Relaxed surfaces of LiAlZnS3 (Cmc21)

Miller indices refer to the conventional cell with roughly a = 3.8 Å, b = 20.1 Å, c = 6.2 Å. A slab's termination, or an adsorbate's site, needn't be the most stable one. Unless it was free, the lattice is the bulk crystal's, which may come from another functional.

A (010) slab (4 Al, 4 Li, 12 S and 4 Zn atoms), relaxed in r2SCAN+rVV10:
24
Lattice="3.7281 0 0 0 6.2255 0 0 0 32.0025" pbc="T T F"
S 0 3.807 7.1
Li 0 6.154 7.284
Al 1.864 3.105 8.169
S 1.864 0.874 8.27
S 1.864 3.918 10.336
Zn 1.864 0.049 10.382
S 0 0.813 11.581
Zn 0 3.18 11.555
S 0 3.98 13.67
Al 0 6.194 13.719
S 1.864 0.758 14.754
Li 1.864 3.186 14.889
Li 1.864 0.074 17.114
S 1.864 3.871 17.249
S 0 0.868 18.333
Al 0 3.082 18.284
Zn 0 0.067 20.448
S 0 3.925 20.422
Zn 1.864 3.162 21.621
S 1.864 0.805 21.667
S 1.864 3.987 23.733
Al 1.864 6.217 23.833
Li 0 3.042 24.719
S 0 0.695 24.903

A (021) slab (8 Al, 8 Li, 24 S and 8 Zn atoms), relaxed in r2SCAN+rVV10 with the first 18 atoms held:
48
Lattice="7.4562 0 0 -1.8641 11.8426 0 0 0 24.6518" pbc="T T F"
Al 0 10.493 10.453
Al 3.728 10.493 10.453
S 1.864 10.029 11.67
S 5.592 10.029 11.67
S 0 3.583 12.05
S 3.728 3.583 12.05
Zn 1.864 2.155 12.05
Zn 5.592 2.155 12.05
Li 1.864 7.663 12.326
Li 5.592 7.663 12.326
S 0 7.043 13.641
S 3.728 7.043 13.641
S 1.864 0.787 13.848
S 5.592 0.787 13.848
Li 1.864 11.176 13.814
Li 5.592 11.176 13.814
Zn 0 4.823 14.061
Zn 3.728 4.823 14.061
Li 1.864 4.934 7.897
S -0.132 3.865 8.274
S 3.861 3.868 8.273
S -0.004 9.628 8.491
S 3.732 9.62 8.494
Li 5.594 8.372 8.874
Li 1.862 8.481 9.039
Zn 0.008 1.884 9.185
Zn 3.721 1.886 9.183
S 1.865 0.954 10.068
S 5.591 0.952 10.07
Al -0.058 4.979 10.202
Al 3.787 4.981 10.201
S 1.864 6.235 10.199
S 5.593 6.319 10.358
S 1.861 4.124 15.265
S 5.595 4.123 15.262
Al 0.055 8.239 15.533
Al 3.673 8.241 15.533
S 5.592 9.5 15.659
S 1.863 9.561 15.714
Al 1.913 1.848 15.814
Al 5.543 1.847 15.814
Zn 1.867 5.772 16.808
Zn 5.59 5.785 16.787
S -0.001 1.568 17.032
S 3.727 1.542 17.065
Li 5.597 11.114 17.35
S 0.001 6.878 17.4
S 3.728 6.883 17.402

A (110) slab (6 Al, 6 Li, 18 S and 6 Zn atoms), relaxed in r2SCAN+rVV10:
36
Lattice="6.2255 0 0 0 10.2452 0 0 0 24.2249" pbc="T T F"
S 0.898 2.607 6.741
S 3.912 4.734 7.33
Al 2.857 2.825 7.626
Zn 6.097 4.292 7.786
S 0.71 8.953 8.079
Li 2.992 9.164 8.359
Li 0.16 0.943 8.465
S 3.895 1.236 8.746
Zn 3.194 5.587 9.411
S 0.819 5.542 9.452
Al 0.01 7.75 9.721
S 3.999 7.632 9.856
S 0.899 1.98 10.58
Al 3.108 1.896 10.805
Zn 0.091 4.031 11.117
S 3.943 4.028 11.069
S 0.78 8.333 11.822
Li 3.221 8.456 11.958
Li 0.108 0.433 12.267
S 3.893 0.556 12.403
Zn 3.204 4.857 13.108
S 0.83 4.861 13.156
Al 6.221 6.993 13.42
S 4.011 6.909 13.645
S 0.886 1.257 14.369
Al 3.123 1.139 14.504
Zn 0.082 3.302 14.814
S 3.932 3.347 14.772
S 0.782 7.652 15.479
Li 3.273 7.946 15.76
Li 6.105 9.97 15.866
S 3.823 10.181 16.146
Zn 2.985 4.597 16.439
Al 5.97 6.063 16.599
S 0.799 4.154 16.895
S 4.011 6.281 17.484

A (112) slab (10 Al, 10 Li, 30 S and 10 Zn atoms), relaxed in r2SCAN+rVV10 with the first 22 atoms held:
60
Lattice="9.7135 0 0 1.4309 10.1448 0 0 0 26.6478" pbc="T T F"
Li 9.752 1.09 11.254
S 1.909 8.832 11.499
S 5.334 1.178 11.794
Zn 4.884 5.6 11.776
Al 9.684 7.736 11.96
S 10.221 5.535 12.347
Al 3.397 2.136 12.5
S 5.403 7.622 12.641
Zn 8.31 4.256 12.819
S 8.829 2.088 13.188
S 3.934 4.186 13.39
Li 3.464 8.763 13.367
Li 6.89 0.808 13.627
S 8.76 8.55 13.872
Zn 2.022 5.319 14.148
S 2.473 0.897 14.167
Al 6.822 7.454 14.333
S 7.36 5.253 14.72
Al 0.535 1.855 14.872
S 2.541 7.34 15.014
Zn 5.448 3.974 15.192
S 5.967 1.806 15.561
S 1.691 8.397 7.702
Zn 10.416 6.566 8.087
S 5.141 2.546 8.227
S 9.635 4.599 8.504
Li 9.591 9.477 8.842
Li 3.421 1.005 8.922
S 4.952 8.906 9.092
Zn 3.783 3.823 9.291
S 8.34 1.503 9.473
Al 2.993 8.19 9.542
Zn 8.072 5.646 9.769
Al 6.421 2.236 10.061
S 3.258 5.847 10.059
S 8.354 7.835 10.167
Zn 1.258 4.562 10.415
S 2.158 2.44 10.632
Li 6.326 9.005 10.948
S 6.734 4.378 11.046
S 0.927 3.926 15.761
Li 10.261 8.331 15.772
Li 3.94 0.508 16.023
S 5.882 8.257 16.239
S 9.577 0.458 16.501
Zn 8.638 4.922 16.706
Al 4.001 7.05 16.684
S 4.441 4.864 17.07
Al 7.748 1.454 17.201
S 9.241 7.022 17.503
Zn 2.393 3.804 17.656
Al 5.412 2.287 17.885
S 3.279 1.725 18.059
S 7.525 3.467 18.147
Li 7.403 8.409 18.079
Li 1.521 0.11 18.319
Al 1.348 6.502 18.63
S 3.106 7.867 18.599
S 6.509 0.453 18.731
S 1.419 4.59 19.539

A (150) slab (8 Al, 8 Li, 24 S and 8 Zn atoms), relaxed in r2SCAN+rVV10:
48
Lattice="6.2255 0 0 0 13.7244 0 0 0 24.6346" pbc="T T F"
S 0.863 8.149 6.824
Al 2.822 7.83 7.631
S 3.812 5.886 7.741
Li 6.21 6.118 7.698
S 0.765 11.801 7.765
S 3.934 9.589 8.444
Zn 0.134 9.704 8.378
Zn 2.889 11.704 8.421
S 0.728 1.649 8.666
Li 3.009 1.723 8.941
Al 0.072 13.403 9.275
S 4.035 13.359 9.287
S 0.879 5.502 9.78
Al 3.096 5.387 9.852
Li 0.14 3.205 10.284
S 3.917 3.422 10.515
S 0.816 9.192 10.601
Zn 3.182 9.198 10.72
S 3.93 7.035 11.231
Zn 0.072 7.056 11.211
S 0.805 12.789 11.396
Li 3.248 12.998 11.549
Al 0.001 10.81 12.052
S 4.007 10.77 12.071
Al 3.114 2.914 12.582
S 0.894 2.955 12.564
Li 0.135 0.726 13.085
S 3.918 0.935 13.239
S 0.817 6.689 13.403
Zn 3.185 6.668 13.423
Zn 0.069 4.526 13.915
S 3.929 4.533 14.033
S 0.804 10.302 14.119
Li 3.253 10.519 14.351
Al 6.209 8.337 14.783
S 3.992 8.222 14.854
S 0.923 0.365 15.347
Al 3.185 0.321 15.359
Li 6.122 12.002 15.693
S 3.841 12.075 15.969
Zn 6.001 2.02 16.214
S 0.821 4.136 16.19
Zn 3.247 4.02 16.257
S 3.878 1.923 16.869
Li 3.097 7.607 16.937
S 0.699 7.839 16.894
Al 5.935 5.894 17.004
S 3.976 5.575 17.81

A (130) slab (8 Al, 8 Li, 24 S and 8 Zn atoms), relaxed in r2SCAN+rVV10:
48
Lattice="6.2255 0 0 0 11.5223 0 0 0 25.0565" pbc="T T F"
S 0.854 3.022 6.882
S 0.744 6.787 6.952
S 0.697 10.466 6.997
Li 2.983 10.573 7.146
Zn 2.871 6.838 7.601
Al 2.803 2.922 7.735
Li 0.139 0.946 8.011
Zn 0.129 4.875 8.032
Al 0.051 8.689 8.04
S 4.011 8.66 8.06
S 3.925 4.815 8.152
S 3.892 1.108 8.315
S 0.895 1.178 10.322
S 0.814 4.931 10.325
S 0.784 8.598 10.251
Li 3.213 8.777 10.314
Zn 3.179 4.954 10.447
Al 3.1 1.058 10.461
Zn 0.08 2.983 11.399
S 3.938 2.968 11.438
Al 0 6.827 11.366
S 4.001 6.798 11.422
Li 0.133 10.668 11.362
S 3.913 10.801 11.556
S 0.8 6.815 13.501
S 0.825 3.126 13.618
S 0.888 10.818 13.635
Zn 3.193 3.111 13.657
Li 3.246 6.948 13.694
Al 3.113 10.789 13.691
Zn 0.066 1.14 14.61
Al 6.212 5.036 14.595
S 3.927 1.163 14.732
S 4.008 4.916 14.735
Li 0.101 8.839 14.742
S 3.897 9.019 14.805
S 0.779 4.987 16.742
S 0.812 1.279 16.904
Zn 3.242 1.22 17.025
Li 3.252 5.148 17.046
Al 3.163 8.927 17.017
S 0.898 8.956 16.996
Al 5.916 3.172 17.322
Zn 5.983 10.778 17.455
Li 6.096 7.043 17.911
S 3.81 7.15 18.059
S 3.857 10.83 18.105
S 3.966 3.072 18.175

A (190) slab (12 Al, 12 Li, 36 S and 12 Zn atoms), relaxed in r2SCAN+rVV10:
72
Lattice="6.2255 0 0 0 19.5689 0 0 0 27.523" pbc="T T F"
S 0.879 12.228 6.912
S 3.792 9.756 7.138
Li 6.155 10.106 7.241
Al 2.829 11.668 7.602
S 3.947 13.11 8.877
Zn 0.147 13.251 8.866
S 0.782 15.428 8.874
S 3.809 6.528 9.023
Al 3.097 8.643 9.015
S 0.87 8.836 8.974
Li 6.169 6.69 9.168
Zn 2.906 15.15 9.478
S 3.924 9.839 10.797
Zn 0.067 9.887 10.842
S 0.823 12.097 10.83
Al 0.087 16.526 10.785
S 4.051 16.514 10.752
S 0.751 18.584 10.773
Al 3.095 5.491 10.916
Zn 3.188 12.066 10.946
S 3.825 3.367 10.983
S 0.862 5.545 10.963
Li 3.036 18.625 11.041
Li 6.208 3.355 11.078
S 4.015 13.238 12.648
S 0.816 15.312 12.63
S 3.914 6.658 12.738
Al 0.01 13.223 12.703
Li 0.132 0.037 12.766
Zn 0.052 6.664 12.768
S 0.81 8.881 12.806
Zn 3.172 8.883 12.818
Li 3.257 15.521 12.813
Al 3.095 2.371 12.874
S 3.919 0.274 13.009
S 0.878 2.343 12.969
S 0.806 12.118 14.514
S 3.99 10.05 14.554
Al 6.208 10.021 14.649
Zn 0.06 3.51 14.704
S 3.923 3.512 14.717
Li 0.144 16.44 14.71
S 0.802 5.735 14.785
Zn 3.165 5.729 14.755
Li 3.244 12.356 14.757
Al 3.123 18.738 14.82
S 3.929 16.65 14.893
S 0.902 18.723 14.875
Li 3.095 9.037 16.445
S 0.713 9.026 16.54
Li 6.149 13.336 16.482
Zn 0.076 0.327 16.577
S 3.975 6.847 16.56
Al 6.208 6.901 16.607
S 3.935 0.295 16.693
Zn 3.179 2.505 16.681
S 0.811 2.553 16.726
Al 3.2 15.435 16.738
S 3.864 13.377 16.75
S 0.938 15.447 16.771
Zn 6.019 16.811 18.045
Li 3.056 5.703 18.355
S 3.982 3.557 18.549
Al 6.21 3.749 18.508
S 0.696 5.865 18.5
S 3.895 16.533 18.649
S 0.835 18.851 18.645
Zn 3.259 18.71 18.657
Al 5.941 0.724 19.921
Li 3.042 2.286 20.282
S 0.679 2.636 20.385
S 3.991 0.164 20.611

A (100) slab (12 Al, 12 Li, 36 S and 12 Zn atoms), relaxed in r2SCAN+rVV10:
72
Lattice="6.2255 0 0 0 20.1484 0 0 0 23.3803" pbc="T T F"
S 3.995 7.837 6.765
S 0.882 12.312 6.765
S 3.906 1.355 6.92
S 0.794 5.634 6.899
S 3.906 14.514 6.899
S 0.793 18.794 6.92
Li 6.186 0.846 7.108
Li 3.073 19.302 7.108
Zn 2.977 5.953 7.447
Zn 6.09 14.196 7.447
Al 5.973 7.442 7.555
Al 2.86 12.706 7.555
Al 3.131 2.225 8.706
Al 0.019 17.924 8.706
S 0.899 2.321 8.829
Zn 0.078 4.39 8.791
Li 3.204 8.968 8.783
Li 0.091 11.181 8.783
Zn 3.191 15.758 8.791
S 4.011 17.828 8.829
S 3.933 4.466 8.882
S 0.82 15.683 8.882
S 0.751 8.806 8.969
S 3.864 11.342 8.969
Li 0.108 1.113 10.71
S 3.895 1.276 10.693
S 0.816 5.634 10.725
S 3.995 7.757 10.69
S 0.882 12.392 10.69
S 3.928 14.515 10.725
S 0.782 18.872 10.693
Li 3.221 19.035 10.71
Zn 3.19 5.628 10.793
Zn 0.077 14.521 10.793
Al 6.21 7.771 10.896
Al 3.097 12.377 10.896
Al 3.097 2.303 12.484
Al 6.21 17.845 12.484
Zn 0.077 4.446 12.587
Zn 3.19 15.702 12.587
S 0.882 2.317 12.69
S 3.928 4.44 12.656
S 0.782 8.798 12.688
Li 3.221 8.961 12.67
Li 0.108 11.187 12.67
S 3.895 11.35 12.688
S 0.816 15.708 12.656
S 3.995 17.831 12.69
S 3.864 1.268 14.411
S 0.751 18.88 14.411
S 0.82 5.608 14.498
S 3.933 14.54 14.498
Li 0.091 1.106 14.597
Zn 3.191 5.684 14.59
S 4.011 7.753 14.552
S 0.899 12.395 14.552
Zn 0.078 14.465 14.59
Li 3.204 19.042 14.597
Al 0.019 7.85 14.674
Al 3.131 12.299 14.674
Al 2.86 2.632 15.825
Al 5.973 17.516 15.825
Zn 6.09 4.121 15.933
Zn 2.977 16.027 15.933
Li 3.073 9.228 16.272
Li 6.186 10.92 16.272
S 3.906 4.44 16.482
S 0.793 8.72 16.46
S 3.906 11.429 16.46
S 0.794 15.708 16.482
S 0.882 2.238 16.615
S 3.995 17.911 16.615
